Relaxed structures from a DFT study of CH3 adsorbed on Mo(321) precovered with 5.4 C per nm²

They can include metastable forms and reference structures, such as a clean host or a free molecule. Learned potentials proposed many of the starting structures, and made any amorphous part.

A slab (C6Mo66), relaxed in rev-vdW-DF2 with the first 30 atoms held:
72
Lattice="9.9571 0 0 -1.9914 11.1768 0 0 0 22.5" pbc="T T F"
Mo 0 0 6
Mo 7.966 1.863 6
Mo 5.974 3.726 6
Mo 3.983 5.588 6
Mo 1.991 7.451 6
Mo 0 9.314 6
Mo 2.987 0.532 6.841
Mo 0.996 2.395 6.841
Mo 8.961 4.258 6.841
Mo 6.97 6.121 6.841
Mo 4.978 7.983 6.841
Mo 2.987 9.846 6.841
Mo 5.974 1.065 7.683
Mo 3.983 2.927 7.683
Mo 1.991 4.79 7.683
Mo 0 6.653 7.683
Mo 7.966 8.516 7.683
Mo 5.974 10.379 7.683
Mo 8.961 1.597 8.525
Mo 6.97 3.46 8.525
Mo 4.978 5.322 8.525
Mo 2.987 7.185 8.525
Mo 0.996 9.048 8.525
Mo -0.996 10.911 8.525
Mo 3.983 0.266 9.366
Mo 1.991 2.129 9.366
Mo 0 3.992 9.366
Mo 7.966 5.854 9.366
Mo 5.974 7.717 9.366
Mo 3.983 9.58 9.366
Mo 6.952 10.1 10.129
Mo 6.953 0.785 10.221
Mo 4.993 2.642 10.204
Mo 2.998 4.509 10.2
Mo 1.009 6.366 10.207
Mo -0.998 8.229 10.195
Mo 0.052 1.365 11.033
Mo 6.009 5.038 11.04
Mo 0.052 10.634 11.026
Mo 7.998 3.168 11.062
Mo 4.014 6.917 11.059
Mo 2.022 8.794 11.062
Mo 3.027 1.83 11.916
Mo 1.073 3.728 11.942
Mo -0.96 5.52 11.93
Mo 7.012 7.41 11.975
Mo 5.022 9.275 11.968
Mo 3.027 11.148 11.987
Mo 8.098 0.489 12.622
Mo 7.96 9.891 12.558
Mo 4.045 4.253 12.701
Mo 2.056 6.133 12.745
Mo -0.014 7.846 12.721
Mo 5.958 2.368 12.81
Mo 6.93 4.88 13.449
Mo 1.031 1.294 13.466
Mo 4.803 6.785 13.53
Mo 8.669 2.865 13.625
Mo 2.699 8.674 13.559
Mo 0.537 10.308 13.643
C 0.639 3.176 14.246
Mo 0.168 5.226 14.216
C 4.617 8.79 14.206
Mo 3.934 1.565 14.255
C 6.715 6.786 14.271
C -1.002 9.111 14.32
C 2.424 10.693 14.285
C 7.304 1.567 14.359
Mo 6.632 8.87 14.403
Mo 4.404 10.904 14.382
Mo 2.524 3.712 14.542
Mo 8.612 7.122 14.784

A slab (C6Mo66), relaxed in rev-vdW-DF2 with the first 30 atoms held:
72
Lattice="9.9571 0 0 -1.9914 11.1768 0 0 0 22.5" pbc="T T F"
Mo 0 0 6
Mo 7.966 1.863 6
Mo 5.974 3.726 6
Mo 3.983 5.588 6
Mo 1.991 7.451 6
Mo 0 9.314 6
Mo 2.987 0.532 6.841
Mo 0.996 2.395 6.841
Mo 8.961 4.258 6.841
Mo 6.97 6.121 6.841
Mo 4.978 7.983 6.841
Mo 2.987 9.846 6.841
Mo 5.974 1.065 7.683
Mo 3.983 2.927 7.683
Mo 1.991 4.79 7.683
Mo 0 6.653 7.683
Mo 7.966 8.516 7.683
Mo 5.974 10.379 7.683
Mo 8.961 1.597 8.525
Mo 6.97 3.46 8.525
Mo 4.978 5.322 8.525
Mo 2.987 7.185 8.525
Mo 0.996 9.048 8.525
Mo -0.996 10.911 8.525
Mo 3.983 0.266 9.366
Mo 1.991 2.129 9.366
Mo 0 3.992 9.366
Mo 7.966 5.854 9.366
Mo 5.974 7.717 9.366
Mo 3.983 9.58 9.366
Mo 6.974 0.787 10.216
Mo 4.994 2.645 10.197
Mo 2.991 4.512 10.216
Mo 1.011 6.371 10.197
Mo -0.992 8.238 10.216
Mo 6.986 10.096 10.197
Mo 7.986 3.172 11.033
Mo 4.003 6.898 11.033
Mo 0.02 10.624 11.033
Mo 0.035 1.332 11.064
Mo 6.01 5.058 11.064
Mo 2.027 8.784 11.064
Mo 3.014 1.807 11.894
Mo -0.969 5.533 11.894
Mo 5.005 9.258 11.894
Mo 1.092 3.708 11.966
Mo 7.067 7.433 11.966
Mo 3.084 11.159 11.966
Mo 8.044 0.424 12.708
Mo 4.061 4.15 12.708
Mo 0.078 7.875 12.708
Mo 5.973 2.389 12.779
Mo 1.99 6.114 12.778
Mo 7.964 9.84 12.778
Mo 1.02 1.273 13.483
Mo 8.719 2.904 13.531
Mo 6.994 4.998 13.483
Mo 4.736 6.629 13.531
Mo 3.011 8.724 13.483
Mo 0.754 10.355 13.531
Mo 3.935 1.573 14.222
C 0.631 3.225 14.242
Mo -0.047 5.299 14.222
C 6.606 6.951 14.242
Mo 5.927 9.025 14.222
C 2.623 10.677 14.242
C 7.313 1.754 14.34
C 3.33 5.479 14.34
C -0.653 9.205 14.34
Mo 6.454 0.005 14.713
Mo 2.471 3.73 14.713
Mo 8.445 7.456 14.713

A slab (C6Mo66), relaxed in rev-vdW-DF2 with the first 30 atoms held:
72
Lattice="9.9571 0 0 -1.9914 11.1768 0 0 0 22.5" pbc="T T F"
Mo 0 0 6
Mo 7.966 1.863 6
Mo 5.974 3.726 6
Mo 3.983 5.588 6
Mo 1.991 7.451 6
Mo 0 9.314 6
Mo 2.987 0.532 6.841
Mo 0.996 2.395 6.841
Mo 8.961 4.258 6.841
Mo 6.97 6.121 6.841
Mo 4.978 7.983 6.841
Mo 2.987 9.846 6.841
Mo 5.974 1.065 7.683
Mo 3.983 2.927 7.683
Mo 1.991 4.79 7.683
Mo 0 6.653 7.683
Mo 7.966 8.516 7.683
Mo 5.974 10.379 7.683
Mo 8.961 1.597 8.525
Mo 6.97 3.46 8.525
Mo 4.978 5.322 8.525
Mo 2.987 7.185 8.525
Mo 0.996 9.048 8.525
Mo -0.996 10.911 8.525
Mo 3.983 0.266 9.366
Mo 1.991 2.129 9.366
Mo 0 3.992 9.366
Mo 7.966 5.854 9.366
Mo 5.974 7.717 9.366
Mo 3.983 9.58 9.366
Mo -1.006 8.246 10.14
Mo 6.947 0.783 10.237
Mo 4.991 2.636 10.212
Mo 3.005 4.514 10.203
Mo 1.02 6.364 10.189
Mo 6.947 10.089 10.176
Mo 0.034 1.358 11.035
Mo 4.045 6.922 11.038
Mo 0.028 10.652 10.996
Mo 7.983 3.165 11.074
Mo 6.022 5.047 11.061
Mo 2.06 8.775 11.084
Mo 3.003 1.858 11.925
Mo 1.066 3.728 11.944
Mo -0.959 5.539 11.882
Mo 7.015 7.431 11.962
Mo 4.983 9.301 12.007
Mo 2.993 11.121 11.996
Mo 0.009 7.926 12.562
Mo 8.001 9.856 12.641
Mo 8.109 0.464 12.672
Mo 4.082 4.266 12.704
Mo 2.114 6.108 12.745
Mo 5.93 2.348 12.811
Mo 0.958 1.284 13.483
Mo 7.007 4.987 13.475
Mo 4.77 6.844 13.531
Mo 0.537 10.44 13.508
Mo 8.621 2.843 13.638
Mo 2.493 8.636 13.854
Mo 0.114 5.287 14.202
C 6.709 6.921 14.219
C 4.494 8.815 14.213
Mo 3.905 1.565 14.268
C 0.577 3.231 14.252
C 1.045 7.206 14.337
C 7.24 1.56 14.365
Mo 6.488 8.966 14.408
Mo 4.289 10.92 14.391
Mo 2.497 3.664 14.491
C 2.308 10.664 14.478
Mo -1.288 7.382 14.569

A slab (C6Mo66), relaxed in rev-vdW-DF2 with the first 30 atoms held:
72
Lattice="9.9571 0 0 -1.9914 11.1768 0 0 0 22.5" pbc="T T F"
Mo 0 0 6
Mo 7.966 1.863 6
Mo 5.974 3.726 6
Mo 3.983 5.588 6
Mo 1.991 7.451 6
Mo 0 9.314 6
Mo 2.987 0.532 6.841
Mo 0.996 2.395 6.841
Mo 8.961 4.258 6.841
Mo 6.97 6.121 6.841
Mo 4.978 7.983 6.841
Mo 2.987 9.846 6.841
Mo 5.974 1.065 7.683
Mo 3.983 2.927 7.683
Mo 1.991 4.79 7.683
Mo 0 6.653 7.683
Mo 7.966 8.516 7.683
Mo 5.974 10.379 7.683
Mo 8.961 1.597 8.525
Mo 6.97 3.46 8.525
Mo 4.978 5.322 8.525
Mo 2.987 7.185 8.525
Mo 0.996 9.048 8.525
Mo -0.996 10.911 8.525
Mo 3.983 0.266 9.366
Mo 1.991 2.129 9.366
Mo 0 3.992 9.366
Mo 7.966 5.854 9.366
Mo 5.974 7.717 9.366
Mo 3.983 9.58 9.366
Mo 6.954 0.783 10.224
Mo 4.981 2.636 10.205
Mo 2.999 4.519 10.224
Mo 1.035 6.363 10.187
Mo -1.001 8.229 10.161
Mo 6.953 10.086 10.159
Mo 0.041 1.367 11.044
Mo 7.985 3.164 11.046
Mo 2.027 8.769 11.038
Mo 0.038 10.64 11.014
Mo 6.013 5.062 11.057
Mo 4.031 6.918 11.087
Mo 2.986 1.833 11.947
Mo -0.955 5.522 11.86
Mo 1.089 3.737 11.96
Mo 7.047 7.43 11.969
Mo 5.003 9.278 11.982
Mo 3 11.112 11.986
Mo 8.093 0.452 12.648
Mo 0.02 7.886 12.643
Mo 7.996 9.87 12.605
Mo 4.128 4.208 12.701
Mo 5.953 2.365 12.772
Mo 2.025 6.13 12.804
Mo 7.015 4.987 13.444
Mo 0.961 1.277 13.51
Mo 8.648 2.854 13.597
Mo 2.654 8.728 13.57
Mo 0.519 10.379 13.569
Mo 4.752 6.795 13.681
Mo -0.032 5.259 14.212
C 6.772 6.931 14.165
C 4.568 8.839 14.235
Mo 3.933 1.567 14.251
C 0.569 3.216 14.299
C 3.411 5.482 14.343
C 7.274 1.587 14.351
Mo 6.546 8.965 14.41
C 2.355 10.682 14.353
Mo 4.341 10.956 14.396
Mo 2.465 3.718 14.582
Mo -1.275 7.387 14.642

A slab (C7H3Mo66), relaxed in rev-vdW-DF2 with the first 30 atoms held:
76
Lattice="9.9571 0 0 -1.9914 11.1768 0 0 0 25" pbc="T T F"
Mo 0 0 6
Mo 7.966 1.863 6
Mo 5.974 3.726 6
Mo 3.983 5.588 6
Mo 1.991 7.451 6
Mo 0 9.314 6
Mo 2.987 0.532 6.841
Mo 0.996 2.395 6.841
Mo 8.961 4.258 6.841
Mo 6.97 6.121 6.841
Mo 4.978 7.983 6.841
Mo 2.987 9.846 6.841
Mo 5.974 1.065 7.683
Mo 3.983 2.927 7.683
Mo 1.991 4.79 7.683
Mo 0 6.653 7.683
Mo 7.966 8.516 7.683
Mo 5.974 10.379 7.683
Mo 8.961 1.597 8.525
Mo 6.97 3.46 8.525
Mo 4.978 5.322 8.525
Mo 2.987 7.185 8.525
Mo 0.996 9.048 8.525
Mo -0.996 10.911 8.525
Mo 3.983 0.266 9.366
Mo 1.991 2.129 9.366
Mo 0 3.992 9.366
Mo 7.966 5.854 9.366
Mo 5.974 7.717 9.366
Mo 3.983 9.58 9.366
Mo 6.963 10.105 10.14
Mo 6.963 0.787 10.221
Mo 4.985 2.641 10.204
Mo 2.981 4.507 10.183
Mo 0.994 6.362 10.215
Mo -0.98 8.223 10.206
Mo 0.054 1.351 11.022
Mo 5.989 5.039 11.005
Mo 0.054 10.63 11.038
Mo 8.004 3.176 11.096
Mo 4.004 6.933 11.054
Mo 2.029 8.799 11.071
Mo 3.013 1.811 11.936
Mo 6.976 7.404 11.873
Mo 1.028 3.757 11.96
Mo -0.967 5.521 11.97
Mo 5.032 9.318 11.981
Mo 3.034 11.147 11.966
Mo 8.15 0.543 12.649
Mo 7.964 9.822 12.578
Mo 3.968 4.24 12.684
Mo 2.126 6.166 12.735
Mo 0.044 7.841 12.75
Mo 5.941 2.324 12.779
Mo 1.013 1.32 13.442
Mo 6.559 4.8 13.472
Mo 4.989 6.861 13.488
Mo 2.774 8.678 13.565
Mo 0.522 10.275 13.674
Mo 8.616 3.051 13.764
C 0.677 3.247 14.159
Mo 8.002 7.147 14.223
C 4.694 8.825 14.243
Mo 3.972 1.498 14.307
Mo 0.389 5.288 14.349
C -0.989 9.05 14.347
C 2.426 10.66 14.289
C 7.312 1.625 14.367
C 8.346 5.08 14.393
Mo 4.424 10.952 14.376
Mo 2.594 3.649 14.596
Mo 6.618 9.257 14.568
C 3.941 2.836 16.217
H 5.022 2.624 16.322
H 3.904 3.951 16.382
H 3.397 2.356 17.046

A slab (C7H3Mo66), relaxed in rev-vdW-DF2 with the first 30 atoms held:
76
Lattice="9.9571 0 0 -1.9914 11.1768 0 0 0 25" pbc="T T F"
Mo 0 0 6
Mo 7.966 1.863 6
Mo 5.974 3.726 6
Mo 3.983 5.588 6
Mo 1.991 7.451 6
Mo 0 9.314 6
Mo 2.987 0.532 6.841
Mo 0.996 2.395 6.841
Mo 8.961 4.258 6.841
Mo 6.97 6.121 6.841
Mo 4.978 7.983 6.841
Mo 2.987 9.846 6.841
Mo 5.974 1.065 7.683
Mo 3.983 2.927 7.683
Mo 1.991 4.79 7.683
Mo 0 6.653 7.683
Mo 7.966 8.516 7.683
Mo 5.974 10.379 7.683
Mo 8.961 1.597 8.525
Mo 6.97 3.46 8.525
Mo 4.978 5.322 8.525
Mo 2.987 7.185 8.525
Mo 0.996 9.048 8.525
Mo -0.996 10.911 8.525
Mo 3.983 0.266 9.366
Mo 1.991 2.129 9.366
Mo 0 3.992 9.366
Mo 7.966 5.854 9.366
Mo 5.974 7.717 9.366
Mo 3.983 9.58 9.366
Mo -1.007 8.241 10.112
Mo 6.957 10.109 10.147
Mo 6.948 0.8 10.217
Mo 4.975 2.659 10.202
Mo 3.004 4.504 10.22
Mo 1.043 6.347 10.189
Mo 0.065 10.648 11.049
Mo 0.027 1.346 11.07
Mo 7.973 3.16 11.079
Mo 6.028 5.071 11.087
Mo 4.051 6.929 11.082
Mo 2.055 8.774 11.051
Mo -0.957 5.508 11.846
Mo 1.034 3.683 11.935
Mo 2.998 11.131 11.915
Mo 3.009 1.849 11.991
Mo 7.051 7.48 11.994
Mo 5.013 9.295 11.951
Mo 0.016 7.886 12.488
Mo 8.032 9.926 12.581
Mo 7.989 0.463 12.651
Mo 4.064 4.291 12.739
Mo 5.901 2.408 12.758
Mo 2.082 6.038 12.764
Mo 7.088 5.11 13.516
Mo 0.958 1.147 13.638
Mo 4.906 6.886 13.562
Mo 0.805 10.434 13.645
Mo 8.561 2.759 13.664
Mo 2.502 8.436 13.719
C 0.538 3.171 14.191
Mo 0.072 5.242 14.174
C 4.444 8.858 14.229
Mo 4.015 10.937 14.242
Mo 4.029 1.567 14.333
C 6.943 7.14 14.259
C 7.076 1.533 14.359
C 0.989 7.129 14.355
Mo 6.457 9.16 14.381
Mo 2.455 3.584 14.526
C -1.121 10.125 14.512
Mo -1.046 8.011 14.618
C 3.674 2.935 16.255
H 4.564 2.286 16.443
H 4.065 3.961 16.425
H 2.936 2.681 17.035

A slab (C7H3Mo66), relaxed in rev-vdW-DF2 with the first 30 atoms held:
76
Lattice="9.9571 0 0 -1.9914 11.1768 0 0 0 25" pbc="T T F"
Mo 0 0 6
Mo 7.966 1.863 6
Mo 5.974 3.726 6
Mo 3.983 5.588 6
Mo 1.991 7.451 6
Mo 0 9.314 6
Mo 2.987 0.532 6.841
Mo 0.996 2.395 6.841
Mo 8.961 4.258 6.841
Mo 6.97 6.121 6.841
Mo 4.978 7.983 6.841
Mo 2.987 9.846 6.841
Mo 5.974 1.065 7.683
Mo 3.983 2.927 7.683
Mo 1.991 4.79 7.683
Mo 0 6.653 7.683
Mo 7.966 8.516 7.683
Mo 5.974 10.379 7.683
Mo 8.961 1.597 8.525
Mo 6.97 3.46 8.525
Mo 4.978 5.322 8.525
Mo 2.987 7.185 8.525
Mo 0.996 9.048 8.525
Mo -0.996 10.911 8.525
Mo 3.983 0.266 9.366
Mo 1.991 2.129 9.366
Mo 0 3.992 9.366
Mo 7.966 5.854 9.366
Mo 5.974 7.717 9.366
Mo 3.983 9.58 9.366
Mo 6.959 10.11 10.133
Mo 6.955 0.78 10.22
Mo 4.983 2.643 10.201
Mo 2.999 4.521 10.22
Mo 1.018 6.373 10.204
Mo -0.984 8.233 10.195
Mo 0.047 1.354 11.041
Mo 7.992 3.161 11.037
Mo 0.049 10.638 11.038
Mo 6.016 5.059 11.061
Mo 4.012 6.927 11.083
Mo 2.019 8.778 11.06
Mo 3.004 1.823 11.928
Mo -0.962 5.518 11.908
Mo 7.013 7.436 11.861
Mo 1.077 3.755 11.963
Mo 5.029 9.269 12.009
Mo 3.012 11.15 11.993
Mo 8.076 0.477 12.638
Mo 7.967 9.848 12.579
Mo 4.067 4.201 12.697
Mo 0.046 7.868 12.721
Mo 5.95 2.381 12.769
Mo 2.055 6.146 12.822
Mo 1.032 1.343 13.474
Mo 6.93 4.84 13.46
Mo 2.783 8.715 13.533
Mo 8.683 2.866 13.588
Mo 4.94 6.74 13.646
Mo 0.522 10.315 13.671
C 0.63 3.281 14.246
Mo -0.052 5.27 14.232
Mo 8.015 7.197 14.219
C 4.691 8.793 14.242
C 2.435 10.7 14.25
Mo 3.942 1.558 14.316
C 3.463 5.552 14.329
C -0.989 9.072 14.335
C 7.256 1.647 14.352
Mo 4.427 10.961 14.433
Mo 6.588 9.284 14.57
Mo 2.514 3.776 14.664
C 3.825 2.729 16.258
H 4.925 2.743 16.369
H 3.53 3.755 16.616
H 3.387 2.018 16.976

A slab (C7H3Mo66), relaxed in rev-vdW-DF2 with the first 30 atoms held:
76
Lattice="9.9571 0 0 -1.9914 11.1768 0 0 0 25" pbc="T T F"
Mo 0 0 6
Mo 7.966 1.863 6
Mo 5.974 3.726 6
Mo 3.983 5.588 6
Mo 1.991 7.451 6
Mo 0 9.314 6
Mo 2.987 0.532 6.841
Mo 0.996 2.395 6.841
Mo 8.961 4.258 6.841
Mo 6.97 6.121 6.841
Mo 4.978 7.983 6.841
Mo 2.987 9.846 6.841
Mo 5.974 1.065 7.683
Mo 3.983 2.927 7.683
Mo 1.991 4.79 7.683
Mo 0 6.653 7.683
Mo 7.966 8.516 7.683
Mo 5.974 10.379 7.683
Mo 8.961 1.597 8.525
Mo 6.97 3.46 8.525
Mo 4.978 5.322 8.525
Mo 2.987 7.185 8.525
Mo 0.996 9.048 8.525
Mo -0.996 10.911 8.525
Mo 3.983 0.266 9.366
Mo 1.991 2.129 9.366
Mo 0 3.992 9.366
Mo 7.966 5.854 9.366
Mo 5.974 7.717 9.366
Mo 3.983 9.58 9.366
Mo 6.959 10.103 10.129
Mo 6.954 0.78 10.213
Mo 4.987 2.647 10.198
Mo 2.998 4.525 10.221
Mo 1.018 6.369 10.214
Mo -0.982 8.226 10.198
Mo 0.049 1.351 11.038
Mo 7.994 3.171 11.033
Mo 0.047 10.629 11.031
Mo 6.012 5.061 11.053
Mo 4.011 6.925 11.093
Mo 2.021 8.781 11.071
Mo 3.013 1.823 11.905
Mo -0.96 5.526 11.909
Mo 7.006 7.422 11.862
Mo 1.105 3.754 11.992
Mo 5.019 9.28 12.005
Mo 3.009 11.154 11.988
Mo 8.075 0.467 12.624
Mo 7.969 9.834 12.57
Mo 4.098 4.206 12.706
Mo 0.046 7.85 12.744
Mo 5.972 2.394 12.767
Mo 2.067 6.156 12.848
Mo 1.046 1.318 13.473
Mo 8.717 2.82 13.543
Mo 6.954 4.82 13.506
Mo 4.937 6.788 13.639
Mo 2.769 8.738 13.558
Mo 0.522 10.312 13.679
Mo 3.935 1.59 14.232
Mo 7.982 7.219 14.246
C 4.685 8.822 14.242
C 7.282 1.638 14.347
C 0.636 3.234 14.257
Mo -0.069 5.211 14.26
C 3.501 5.569 14.328
C -0.985 9.078 14.335
C 2.419 10.714 14.291
Mo 4.41 10.974 14.429
Mo 2.507 3.82 14.648
Mo 6.603 9.295 14.568
C 7.937 5.443 15.69
H 7.136 4.67 15.804
H 8.849 4.945 16.145
H 7.66 6.242 16.416

A slab (C6Mo66), relaxed in rev-vdW-DF2 with the first 30 atoms held:
72
Lattice="9.9571 0 0 -1.9914 11.1768 0 0 0 25" pbc="T T F"
Mo 0 0 6
Mo 7.966 1.863 6
Mo 5.974 3.726 6
Mo 3.983 5.588 6
Mo 1.991 7.451 6
Mo 0 9.314 6
Mo 2.987 0.532 6.841
Mo 0.996 2.395 6.841
Mo 8.961 4.258 6.841
Mo 6.97 6.121 6.841
Mo 4.978 7.983 6.841
Mo 2.987 9.846 6.841
Mo 5.974 1.065 7.683
Mo 3.983 2.927 7.683
Mo 1.991 4.79 7.683
Mo 0 6.653 7.683
Mo 7.966 8.516 7.683
Mo 5.974 10.379 7.683
Mo 8.961 1.597 8.525
Mo 6.97 3.46 8.525
Mo 4.978 5.322 8.525
Mo 2.987 7.185 8.525
Mo 0.996 9.048 8.525
Mo -0.996 10.911 8.525
Mo 3.983 0.266 9.366
Mo 1.991 2.129 9.366
Mo 0 3.992 9.366
Mo 7.966 5.854 9.366
Mo 5.974 7.717 9.366
Mo 3.983 9.58 9.366
Mo -1.009 8.238 10.11
Mo 6.955 10.11 10.145
Mo 6.949 0.803 10.217
Mo 4.978 2.658 10.197
Mo 3.005 4.505 10.215
Mo 1.043 6.342 10.194
Mo 0.061 10.647 11.046
Mo 0.029 1.347 11.079
Mo 7.979 3.16 11.081
Mo 6.031 5.077 11.086
Mo 4.053 6.932 11.086
Mo 2.053 8.774 11.055
Mo -0.954 5.496 11.85
Mo 2.998 11.137 11.913
Mo 3.01 1.843 11.974
Mo 1.066 3.664 11.983
Mo 7.047 7.478 11.994
Mo 5.004 9.3 11.959
Mo 0.008 7.88 12.485
Mo 8.023 9.924 12.571
Mo 7.983 0.466 12.652
Mo 4.113 4.31 12.718
Mo 5.904 2.418 12.756
Mo 2.083 6.034 12.773
Mo 7.101 5.138 13.531
Mo 4.884 6.9 13.578
Mo 0.775 10.428 13.639
Mo 0.931 1.129 13.683
Mo 8.565 2.763 13.664
Mo 2.485 8.442 13.722
Mo 0.051 5.243 14.187
C 4.424 8.873 14.231
Mo 4.006 10.953 14.24
Mo 3.969 1.591 14.306
C 0.516 3.16 14.259
C 0.969 7.13 14.349
C 6.917 7.157 14.263
C 7.071 1.546 14.351
Mo 2.455 3.586 14.424
Mo 6.438 9.184 14.376
C -1.147 10.132 14.513
Mo -1.076 8 14.605
